Relaxed crystal structures

KNbS2 (P63/mmc), relaxed in HSE06+D3:
{"group": "P6_3/mmc", "cell": {"a": 3.39, "c": 15.075}, "sites": [["K", "2a", 0, 0, 0], ["Nb", "2d", "2/3", "1/3", 0.25], ["S", "4f", "1/3", "2/3", 0.1492]]}

LiNbS2 (P63/mmc), relaxed in HSE06+D3:
{"group": "P6_3/mmc", "cell": {"a": 3.29, "c": 12.476}, "sites": [["Li", "2a", 0, 0, 0], ["Nb", "2b", 0, 0, 0.25], ["S", "4f", "1/3", "2/3", 0.1247]]}

LiNbSe2 (P63/mmc), relaxed in HSE06+D3:
{"group": "P6_3/mmc", "cell": {"a": 3.429, "c": 13.109}, "sites": [["Li", "2a", 0, 0, 0], ["Nb", "2b", 0, 0, 0.25], ["Se", "4f", "1/3", "2/3", 0.1241]]}

Li4NbS2Cl3 (R3m), relaxed in HSE06+D3:
{"group": "R3m", "cell": {"a": 3.379, "c": 45.029}, "sites": [["Nb", "3a", 0, 0, 0.3333], ["S", "3a", 0, 0, 0.0341], ["S", "3a", 0, 0, 0.9657], ["Li", "3a", 0, 0, 0.4025], ["Li", "3a", 0, 0, 0.1337], ["Li", "3a", 0, 0, 0.8657], ["Li", "3a", 0, 0, 0.5969], ["Cl", "3a", 0, 0, 0.7679], ["Cl", "3a", 0, 0, 0.4998], ["Cl", "3a", 0, 0, 0.2317]]}

Li4NbSe2Cl3 (R3m), relaxed in HSE06+D3:
{"group": "R3m", "cell": {"a": 3.465, "c": 45.909}, "sites": [["Nb", "3a", 0, 0, 0.3333], ["Se", "3a", 0, 0, 0.0356], ["Se", "3a", 0, 0, 0.964], ["Li", "3a", 0, 0, 0.4051], ["Li", "3a", 0, 0, 0.1343], ["Li", "3a", 0, 0, 0.8642], ["Li", "3a", 0, 0, 0.5932], ["Cl", "3a", 0, 0, 0.7697], ["Cl", "3a", 0, 0, 0.4996], ["Cl", "3a", 0, 0, 0.2295]]}

Li4NbSe2Cl3 (R3m), relaxed in vdW-DF-cx:
{"group": "R3m", "cell": {"a": 3.532, "c": 47.013}, "sites": [["Nb", "3a", 0, 0, 0.3333], ["Se", "3a", 0, 0, 0.035], ["Se", "3a", 0, 0, 0.9647], ["Li", "3a", 0, 0, 0.405], ["Li", "3a", 0, 0, 0.1344], ["Li", "3a", 0, 0, 0.8642], ["Li", "3a", 0, 0, 0.5934], ["Cl", "3a", 0, 0, 0.7698], ["Cl", "3a", 0, 0, 0.4996], ["Cl", "3a", 0, 0, 0.2295]]}

Li4NbSe2Cl3 (P-6m2), relaxed in HSE06+D3:
{"group": "P-6m2", "cell": {"a": 3.464, "c": 15.303}, "sites": [["Nb", "1c", "1/3", "2/3", 0], ["Se", "2g", 0, 0, 0.1072], ["Li", "2h", "1/3", "2/3", 0.2164], ["Cl", "2i", "2/3", "1/3", 0.3093], ["Li", "2g", 0, 0, 0.4035], ["Cl", "1d", "1/3", "2/3", 0.5]]}
